Relaxed structures from a DFT study of interstitial Ni at the threading screw (c-type) dislocation in GaN (P63mc)

They can include metastable forms and reference structures, such as a clean host or a free molecule. Learned potentials proposed many of the starting structures, and made any amorphous part.

The defect in the dipole's cell (Ga336N336Ni, charge -2), relaxed in r2SCAN:
673
Lattice="17.5781 -19.2567 2.5678 20.6375 19.2567 -2.5087 0 0 10.3674" pbc="T T T"
N 16.97 10.529 -1.355
N 15.388 13.289 -1.425
N 23.317 10.562 -1.298
N 24.901 13.33 -1.286
N 20.146 10.544 -1.249
N 18.562 13.297 -1.207
N 21.731 13.319 -1.165
N 20.136 16.076 -0.96
N 23.303 16.091 -0.992
Ga 13.749 8.698 -0.933
Ga 26.521 8.73 -0.866
Ga 15.347 11.449 -0.825
Ga 15.341 5.95 -0.666
Ga 24.92 5.987 -0.657
Ga 16.94 8.7 -0.694
Ga 23.329 8.727 -0.658
Ga 24.927 11.478 -0.723
Ga 20.136 8.712 -0.599
Ga 18.541 11.45 -0.631
Ga 21.734 11.467 -0.598
Ga 16.946 14.192 -0.601
Ga 18.538 5.962 -0.512
Ga 21.73 5.976 -0.506
Ga 20.135 14.207 -0.472
Ga 23.326 14.221 -0.509
Ga 16.948 3.214 -0.329
Ga 20.137 3.225 -0.277
Ga 23.318 3.24 -0.338
Ga 18.534 16.952 -0.265
N 4.249 3.242 -0.25
Ga 21.715 16.963 -0.23
Ga 12.196 0.465 0.023
Ga 15.379 0.469 -0.007
Ga 18.56 0.471 0.003
Ga 21.727 0.481 0.009
Ga 24.872 0.504 -0.024
N 7.492 3.232 0.054
N 32.777 3.244 0.087
N 9.262 0.39 0.233
Ga 2.633 2.289 0.234
Ga 23.374 -2.268 0.367
Ga 5.827 2.288 0.353
Ga 34.426 2.265 0.412
Ga 13.823 -2.281 0.486
N 9.05 5.951 0.493
N 31.218 5.987 0.535
Ga 26.557 -2.243 0.581
Ni 30.378 0.216 0.722
N 10.618 8.703 0.679
Ga 24.974 -5.022 0.759
N 8.949 -3.144 0.784
N 10.735 3.217 0.798
N 29.46 3.315 0.78
N 29.652 8.746 0.769
N 7.432 -5.922 0.931
Ga 12.243 -5.019 0.919
Ga 10.634 -2.24 0.944
Ga 9.049 2.386 0.864
Ga 31.17 2.443 0.931
Ga 7.393 5.032 0.867
Ga 32.874 5.051 0.904
N 12.219 5.945 0.961
N 28.021 6.018 0.969
N 13.79 8.697 1.022
Ga 28.147 -5.01 1.146
N 31.394 -3.182 1.083
Ga 8.985 7.78 1.138
N 26.469 8.755 1.088
N 15.39 11.439 1.129
Ga 10.651 -7.767 1.161
N 24.895 11.506 1.232
N 5.818 -3.163 1.32
N 15.368 5.921 1.29
N 24.879 5.975 1.297
N 16.961 8.686 1.259
N 23.305 8.729 1.296
N 18.557 11.454 1.321
Ga 29.739 -7.79 1.417
Ga 9.064 -4.981 1.374
Ga 29.736 -2.193 1.446
N 13.797 3.138 1.433
N 26.423 3.212 1.365
Ga 10.581 5.026 1.381
Ga 29.664 5.109 1.402
N 18.545 5.934 1.443
N 21.718 5.952 1.447
N 20.135 8.704 1.353
N 21.725 11.48 1.355
N 16.988 14.206 1.351
N 23.311 14.255 1.445
Ga 7.479 -7.768 1.515
N 34.553 -3.197 1.482
Ga 12.162 7.787 1.522
N 20.144 14.232 1.481
Ga 31.332 -5.036 1.633
N 16.964 3.167 1.627
N 23.298 3.193 1.618
Ga 28.097 7.839 1.581
Ga 13.755 10.538 1.623
N 7.168 -0.371 1.666
N 27.967 0.389 1.709
N 20.137 3.182 1.678
Ga 26.517 10.581 1.733
N 18.565 16.991 1.688
N 21.723 17.002 1.724
Ga 5.879 -5.029 1.792
N 1.052 -0.411 1.85
N 4.176 -0.39 1.807
N 33.048 -0.401 1.817
Ga 26.503 5.081 1.848
Ga 15.344 7.783 1.827
Ga 15.366 13.261 1.806
Ga 7.401 -2.252 1.894
N 36.136 -0.415 1.901
N 15.406 0.396 1.948
N 24.897 0.423 1.938
Ga 28.043 2.34 1.893
Ga 13.748 5.028 1.86
Ga 24.921 7.823 1.866
Ga 16.948 10.527 1.875
Ga 23.332 10.564 1.933
Ga 24.929 13.324 1.943
N 12.248 0.288 1.979
N 18.573 0.42 1.959
N 21.739 0.428 1.965
Ga 18.54 7.791 1.991
Ga 21.734 7.806 2.005
Ga 20.141 10.543 1.982
Ga 18.55 13.277 2.022
Ga 32.937 -2.301 2.101
N 29.224 -0.248 2.059
Ga 12.227 2.22 2.051
Ga 16.944 5.043 2.092
Ga 23.324 5.066 2.093
Ga 21.737 13.301 2.065
Ga 4.256 -2.279 2.19
N 2.626 2.353 2.19
Ga 20.137 5.053 2.163
Ga 23.327 16.058 2.236
N 15.386 -16.032 2.332
N 18.61 -16.021 2.258
N 17.011 -2.336 2.279
N 20.197 -2.327 2.256
N 23.392 -2.327 2.327
Ga 8.809 0.348 2.309
Ga 15.375 2.29 2.315
Ga 24.9 2.321 2.287
N 5.807 2.381 2.302
Ga 20.136 16.038 2.267
N 13.835 -2.36 2.438
Ga 18.553 2.301 2.395
Ga 21.731 2.311 2.395
N 34.453 2.36 2.376
N 17.001 -13.288 2.52
N 20.212 -13.284 2.515
N 18.61 -5.071 2.485
N 21.805 -5.068 2.524
N 18.609 -10.548 2.614
N 17.012 -7.809 2.638
N 20.21 -7.809 2.616
N 15.418 -5.078 2.591
N 26.613 -2.347 2.559
Ga 2.617 0.463 2.591
Ga 5.725 0.475 2.586
N 13.797 -13.272 2.69
N 23.424 -13.289 2.688
N 15.408 -10.543 2.703
N 21.813 -10.548 2.682
N 23.409 -7.807 2.744
N 25 -5.063 2.714
Ga 16.995 -0.452 2.7
Ga 20.162 -0.446 2.699
Ga 23.326 -0.435 2.719
Ga 26.458 -0.441 2.744
Ga 34.574 0.444 2.679
Ga 37.693 0.454 2.666
Ga 31.596 0.672 2.656
Ga 17.011 -16.974 2.809
N 13.814 -7.81 2.811
Ga 13.841 -0.458 2.756
N 8.963 2.273 2.821
N 7.422 5.061 2.82
N 25.014 -10.553 2.906
N 12.202 -10.526 2.941
N 12.233 -5.086 2.871
N 10.68 -2.419 2.903
N 31.251 2.599 2.876
N 32.875 5.147 2.857
N 26.6 -7.802 3.015
Ga 18.609 -3.201 2.977
Ga 21.791 -3.195 3.005
Ga 4.205 3.213 2.977
Ga 18.607 -14.222 3.069
Ga 21.793 -14.22 3.148
N 10.611 -7.763 3.118
N 28.199 -5.058 3.104
Ga 15.441 -3.208 3.071
Ga 10.718 -0.532 3.111
N 9.03 7.767 3.096
Ga 15.415 -14.228 3.15
Ga 20.201 -11.467 3.244
Ga 17.026 -5.959 3.209
Ga 20.204 -5.954 3.179
Ga 24.984 -3.181 3.161
Ga 17.016 -11.471 3.252
Ga 18.613 -8.713 3.262
Ga 21.795 -8.71 3.319
Ga 23.385 -5.948 3.297
N 9.011 -4.987 3.335
Ga 7.377 3.181 3.267
Ga 32.935 3.29 3.328
N 10.627 4.974 3.342
Ga 13.832 -11.456 3.416
Ga 23.383 -11.469 3.398
Ga 15.432 -8.713 3.357
N 29.784 -7.799 3.374
Ga 13.853 -5.969 3.395
Ga 12.302 -3.236 3.372
N 29.93 -2.434 3.402
N 29.621 5.099 3.352
Ga 24.973 -8.712 3.524
N 7.432 -7.745 3.472
N 12.204 7.752 3.48
N 28.06 7.825 3.537
Ga 12.24 -8.696 3.593
Ga 26.558 -5.949 3.574
N 31.414 -5.082 3.585
Ga 28.196 -3.209 3.636
N 13.792 10.524 3.578
Ga 10.649 -11.448 3.723
Ga 10.656 -5.927 3.741
Ga 8.979 5.926 3.718
N 26.485 10.578 3.688
Ga 28.15 -8.712 3.847
N 5.846 -4.976 3.75
N 27.978 2.29 3.834
N 13.795 4.986 3.818
N 26.459 5.06 3.804
Ga 31.295 5.973 3.76
N 15.377 7.762 3.782
N 24.893 7.811 3.82
N 16.969 10.529 3.828
N 15.386 13.292 3.758
Ga 9.063 -8.683 3.925
N 7.431 -2.168 3.853
Ga 29.654 3.253 3.94
N 18.553 7.777 3.944
Ga 10.573 8.698 3.907
N 20.145 10.545 3.934
N 23.315 10.565 3.886
N 24.898 13.334 3.898
Ga 29.75 -5.961 3.991
Ga 9.081 -3.161 3.989
N 33.017 -2.295 4.044
Ga 29.744 -0.63 4.021
N 12.242 2.178 3.995
Ga 10.565 3.14 3.992
N 16.965 5.012 4.047
N 23.302 5.042 4.047
N 21.726 7.794 3.958
Ga 29.701 8.734 3.996
N 18.561 13.298 3.974
N 21.729 13.321 4.019
N 4.26 -2.23 4.145
N 20.137 5.027 4.116
Ga 7.479 -5.924 4.159
N 24.871 2.285 4.24
Ga 12.153 5.932 4.188
Ga 28.098 5.999 4.208
N 20.13 16.078 4.223
N 23.299 16.094 4.192
Ga 31.39 -3.283 4.322
N 15.381 2.248 4.268
N 18.554 2.265 4.349
N 21.721 2.275 4.349
Ga 13.749 8.698 4.25
Ga 26.515 8.742 4.32
Ga 15.347 11.45 4.359
Ga 5.899 -3.173 4.546
N 31.354 0.362 4.539
N 2.655 0.503 4.543
N 5.854 0.537 4.519
Ga 15.342 5.95 4.518
Ga 24.916 5.993 4.528
Ga 16.94 8.701 4.489
Ga 23.327 8.73 4.527
Ga 24.924 11.482 4.462
N 34.532 0.488 4.629
N 37.693 0.493 4.62
Ga 26.504 3.261 4.591
Ga 20.135 8.713 4.584
Ga 18.541 11.45 4.551
Ga 21.732 11.469 4.586
Ga 16.946 14.191 4.58
Ga 34.542 -3.248 4.705
N 13.774 -0.507 4.711
N 16.971 -0.49 4.654
N 20.147 -0.483 4.653
N 23.298 -0.482 4.672
N 26.382 -0.487 4.695
Ga 13.741 3.201 4.657
Ga 18.538 5.963 4.672
Ga 21.73 5.977 4.678
Ga 20.133 14.208 4.712
Ga 23.324 14.223 4.675
N 17.018 -16.912 4.767
Ga 23.32 3.244 4.847
N 18.594 -3.226 4.931
Ga 7.508 -0.404 4.906
Ga 28.003 0.508 4.899
N 4.252 3.242 4.934
Ga 16.949 3.214 4.855
Ga 20.138 3.225 4.907
Ga 18.525 16.947 4.924
N 18.61 -14.171 5.023
N 15.39 -3.23 5.027
N 21.793 -3.226 4.961
Ga 32.932 -0.535 5.015
Ga 4.264 -0.449 5.042
Ga 21.71 16.963 4.954
N 15.415 -14.169 5.106
N 21.803 -14.165 5.101
N 20.207 -5.965 5.133
N 24.998 -3.23 5.121
Ga 1.069 -0.463 5.082
Ga 36.107 -0.482 5.139
N 10.463 -0.404 5.091
N 17.01 -11.436 5.206
N 20.209 -11.437 5.196
N 18.61 -8.702 5.215
N 17.005 -5.963 5.163
Ga 12.196 0.465 5.207
Ga 15.38 0.469 5.177
Ga 18.56 0.472 5.188
Ga 21.727 0.483 5.195
Ga 24.865 0.514 5.172
N 7.493 3.231 5.238
N 15.409 -8.692 5.31
N 21.811 -8.707 5.272
N 23.41 -5.97 5.253
N 12.166 -3.202 5.334
N 32.868 3.253 5.273
N 23.409 -11.451 5.351
N 13.816 -11.413 5.37
N 13.796 -5.956 5.351
N 9.262 0.389 5.418
Ga 2.637 2.288 5.419
Ga 15.43 -16.052 5.55
Ga 18.609 -16.047 5.486
N 12.201 -8.688 5.549
N 25.01 -8.723 5.479
N 26.608 -5.971 5.532
Ga 17.003 -2.282 5.508
Ga 20.188 -2.278 5.484
Ga 5.829 2.287 5.537
N 28.232 -3.199 5.596
Ga 23.373 -2.267 5.55
Ga 34.486 2.256 5.602
Ga 17.02 -13.297 5.749
Ga 20.197 -13.295 5.745
N 10.61 -11.437 5.679
N 10.591 -5.927 5.7
Ga 18.609 -5.032 5.715
Ga 13.823 -2.28 5.67
N 9.05 5.949 5.676
N 31.244 5.973 5.719
Ga 18.61 -10.542 5.845
N 28.197 -8.731 5.804
Ga 20.204 -7.787 5.846
Ga 15.426 -5.034 5.822
Ga 21.793 -5.03 5.753
Ga 26.552 -2.255 5.754
Ga 13.858 -13.263 5.921
Ga 23.377 -13.303 5.915
Ga 15.434 -10.53 5.935
Ga 21.793 -10.544 5.912
N 9.02 -8.685 5.881
Ga 17.022 -7.784 5.87
N 29.794 -5.961 5.949
Ga 24.973 -5.025 5.944
Ga 31.293 2.314 5.899
N 29.596 3.223 5.894
N 10.617 8.696 5.863
Ga 13.835 -7.783 6.042
Ga 23.387 -7.789 5.973
N 8.948 -3.141 5.968
Ga 9.05 2.385 6.048
N 10.736 3.216 5.982
N 29.66 8.736 5.952
Ga 24.977 -10.557 6.134
N 7.431 -5.918 6.115
Ga 12.243 -5.017 6.103
Ga 10.634 -2.239 6.128
Ga 7.393 5.03 6.051
Ga 32.895 5.043 6.103
N 12.22 5.942 6.144
Ga 12.243 -10.529 6.169
Ga 26.563 -7.792 6.241
N 28.067 5.972 6.162
N 13.792 8.69 6.206
Ga 10.651 -7.761 6.346
Ga 28.142 -5.022 6.322
N 31.393 -3.177 6.256
Ga 8.984 7.776 6.322
N 26.485 8.736 6.275
N 15.394 11.426 6.312
N 16.965 8.68 6.443
N 24.901 11.498 6.416
N 5.816 -3.161 6.505
N 26.501 3.172 6.549
N 15.37 5.918 6.474
N 24.902 5.956 6.482
N 20.141 8.698 6.537
N 23.314 8.72 6.48
N 18.564 11.443 6.504
N 21.73 11.476 6.539
N 17.002 14.178 6.531
Ga 29.74 -7.791 6.601
Ga 9.064 -4.979 6.558
Ga 29.709 -2.26 6.607
N 13.799 3.136 6.617
Ga 10.581 5.024 6.565
Ga 29.715 5.029 6.564
N 18.55 5.93 6.627
N 21.728 5.945 6.632
N 23.315 14.252 6.629
Ga 7.477 -7.763 6.7
N 34.55 -3.197 6.657
Ga 12.162 7.784 6.706
N 20.15 14.228 6.665
Ga 31.331 -5.034 6.821
N 16.969 3.165 6.812
N 23.328 3.183 6.803
Ga 28.115 7.809 6.764
Ga 13.756 10.531 6.806
N 7.165 -0.37 6.851
N 28.204 0.36 6.869
N 20.148 3.178 6.862
Ga 26.524 10.569 6.917
N 18.569 16.984 6.877
N 21.727 17.002 6.908
Ga 5.878 -5.027 6.976
N 1.035 -0.41 7.036
N 4.17 -0.389 6.991
N 32.924 -0.413 6.966
Ga 13.749 5.026 7.044
Ga 26.531 5.053 7.029
Ga 15.345 7.78 7.011
Ga 24.931 7.81 7.049
Ga 15.374 13.246 6.989
Ga 7.4 -2.251 7.078
N 36.088 -0.419 7.094
N 15.409 0.395 7.132
N 18.581 0.419 7.143
N 24.955 0.412 7.129
Ga 28.152 2.302 7.057
Ga 16.953 10.52 7.059
Ga 23.337 10.558 7.116
Ga 24.933 13.319 7.126
N 29.487 -0.327 7.17
N 12.249 0.287 7.163
N 21.762 0.425 7.151
Ga 12.229 2.219 7.235
Ga 18.544 7.787 7.175
Ga 21.74 7.8 7.189
Ga 20.147 10.536 7.166
Ga 18.561 13.262 7.206
Ga 21.741 13.298 7.248
Ga 32.928 -2.321 7.276
Ga 16.947 5.041 7.276
Ga 20.143 5.05 7.347
Ga 23.337 5.057 7.278
N 18.619 -16.02 7.441
Ga 4.253 -2.278 7.374
N 20.2 -2.327 7.44
N 2.622 2.353 7.375
Ga 23.33 16.057 7.42
N 15.414 -16.023 7.508
N 17.013 -2.336 7.463
N 23.398 -2.328 7.509
Ga 8.807 0.348 7.495
Ga 15.378 2.289 7.499
Ga 24.942 2.313 7.471
N 5.805 2.382 7.486
Ga 20.142 16.036 7.452
N 13.836 -2.361 7.621
Ga 18.56 2.3 7.579
Ga 21.748 2.308 7.579
N 34.45 2.338 7.56
N 17.008 -13.285 7.703
N 20.214 -13.283 7.699
N 18.61 -5.07 7.669
N 21.804 -5.067 7.708
N 26.624 -2.368 7.729
Ga 31.364 0.462 7.738
N 18.61 -10.547 7.798
N 17.013 -7.808 7.822
N 20.21 -7.808 7.8
N 15.418 -5.078 7.775
Ga 34.488 0.43 7.846
Ga 2.607 0.463 7.774
Ga 5.721 0.476 7.77
Ga 37.664 0.451 7.847
N 13.809 -13.271 7.878
N 23.424 -13.292 7.871
N 15.411 -10.542 7.888
N 21.813 -10.549 7.866
N 23.407 -7.809 7.928
N 24.996 -5.066 7.9
Ga 13.843 -0.459 7.94
Ga 17 -0.452 7.884
Ga 20.174 -0.446 7.883
Ga 23.358 -0.437 7.903
Ga 26.555 -0.449 7.897
N 31.244 2.356 7.897
Ga 17.026 -16.974 7.994
N 13.815 -7.81 7.995
N 8.962 2.273 8.004
N 7.421 5.061 8.004
N 25.01 -10.561 8.089
N 12.205 -10.53 8.125
N 12.233 -5.087 8.055
N 10.68 -2.419 8.087
N 32.849 5.066 8.053
N 26.589 -7.826 8.196
Ga 18.611 -3.2 8.161
Ga 21.794 -3.192 8.189
Ga 4.202 3.213 8.161
Ga 15.426 -14.226 8.337
Ga 18.611 -14.221 8.254
Ga 21.794 -14.222 8.332
N 10.612 -7.766 8.303
N 28.172 -5.129 8.277
Ga 15.442 -3.208 8.255
Ga 24.984 -3.178 8.346
Ga 10.718 -0.533 8.294
N 9.029 7.767 8.28
Ga 17.019 -11.469 8.437
Ga 20.201 -11.467 8.428
Ga 18.613 -8.712 8.446
Ga 17.026 -5.958 8.393
Ga 20.204 -5.953 8.363
Ga 15.433 -8.713 8.542
Ga 21.793 -8.71 8.503
Ga 23.381 -5.949 8.48
N 9.012 -4.988 8.519
N 29.864 -2.638 8.527
Ga 7.376 3.181 8.451
Ga 32.857 3.174 8.481
N 10.626 4.974 8.526
N 29.638 5.009 8.526
Ga 13.836 -11.458 8.603
Ga 23.381 -11.473 8.582
N 29.784 -7.814 8.557
Ga 13.853 -5.97 8.579
Ga 12.302 -3.237 8.555
Ga 24.965 -8.724 8.708
N 7.435 -7.751 8.656
N 12.204 7.752 8.664
N 28.069 7.798 8.718
Ga 12.241 -8.699 8.777
Ga 26.536 -5.983 8.763
N 31.421 -5.112 8.77
Ga 28.134 -3.308 8.834
N 13.791 10.524 8.763
Ga 10.654 -11.461 8.906
Ga 10.656 -5.93 8.925
N 5.848 -4.978 8.934
Ga 8.979 5.926 8.902
Ga 31.284 5.94 8.942
N 26.49 10.568 8.871
Ga 28.148 -8.72 9.03
N 7.432 -2.169 9.037
N 27.97 2.248 9.018
N 13.795 4.986 9.002
N 26.461 5.041 8.983
N 15.376 7.762 8.966
N 24.896 7.804 9.002
Ga 9.065 -8.691 9.109
Ga 29.626 -0.87 9.105
N 18.554 7.777 9.128
N 21.727 7.792 9.141
Ga 10.572 8.699 9.091
Ga 29.749 -5.978 9.174
Ga 9.082 -3.163 9.172
N 33.047 -2.367 9.213
N 12.241 2.178 9.179
Ga 10.564 3.14 9.176
Ga 29.66 3.172 9.182
N 16.964 5.012 9.23
N 23.303 5.038 9.23
Ga 29.702 8.722 9.18
Ga 7.48 -5.928 9.343
N 4.262 -2.231 9.329
N 20.137 5.027 9.299
N 24.867 2.277 9.42
Ga 12.152 5.932 9.372
Ga 28.109 5.967 9.383
Ga 31.392 -3.308 9.51
N 31.352 -0.069 9.529
N 15.38 2.247 9.452
N 18.553 2.265 9.532
N 21.719 2.274 9.531
Ga 5.9 -3.174 9.73
N 2.655 0.504 9.726
N 5.853 0.538 9.702
N 16.97 -0.491 9.838
N 20.147 -0.485 9.835
N 26.389 -0.498 9.847
N 34.517 0.483 9.797
N 37.69 0.495 9.799
Ga 13.74 3.201 9.84
Ga 26.498 3.252 9.777
Ga 34.562 -3.285 9.892
N 13.774 -0.508 9.895
N 23.298 -0.485 9.853
N 17.01 -16.916 9.951
N 18.593 -3.228 10.115
N 21.794 -3.227 10.145
Ga 7.508 -0.404 10.089
Ga 28.002 0.518 10.079
N 18.606 -14.174 10.208
N 15.39 -3.232 10.211
Ga 32.982 -0.6 10.204
Ga 4.264 -0.448 10.225
N 15.407 -14.183 10.292
N 21.801 -14.166 10.285
N 17.003 -5.967 10.347
N 20.206 -5.966 10.317
N 25.002 -3.225 10.307
Ga 1.067 -0.461 10.263
Ga 36.104 -0.476 10.312
N 10.463 -0.404 10.274
N 17.006 -11.443 10.39
N 20.207 -11.439 10.38
N 18.608 -8.704 10.399
N 23.41 -5.969 10.437
N 23.408 -11.451 10.536
N 15.404 -8.703 10.495
N 21.81 -8.707 10.456
N 13.795 -5.961 10.535
N 12.166 -3.204 10.518
N 13.805 -11.442 10.557
Ga 15.414 -16.067 10.741
Ga 18.602 -16.051 10.67
N 12.199 -8.699 10.733
N 25.01 -8.723 10.665
N 26.609 -5.971 10.722
Ga 17.003 -2.282 10.692
Ga 20.188 -2.279 10.668
N 28.224 -3.197 10.794
Ga 17.011 -13.304 10.933
Ga 20.194 -13.296 10.928
N 10.608 -11.463 10.863
N 10.592 -5.932 10.884
Ga 18.608 -5.034 10.899
Ga 21.793 -5.031 10.937
Ga 18.607 -10.545 11.028
N 28.196 -8.731 10.988
Ga 20.202 -7.788 11.03
Ga 15.425 -5.036 11.005
Ga 13.833 -13.303 11.103
Ga 23.376 -13.303 11.099
Ga 15.424 -10.545 11.118
Ga 21.791 -10.544 11.095
N 9.021 -8.695 11.065
Ga 17.018 -7.79 11.053
N 29.791 -5.962 11.133
Ga 13.833 -7.788 11.226
Ga 23.387 -7.789 11.157
Ga 24.976 -10.556 11.319
Ga 12.238 -10.543 11.352
Ga 26.564 -7.79 11.428
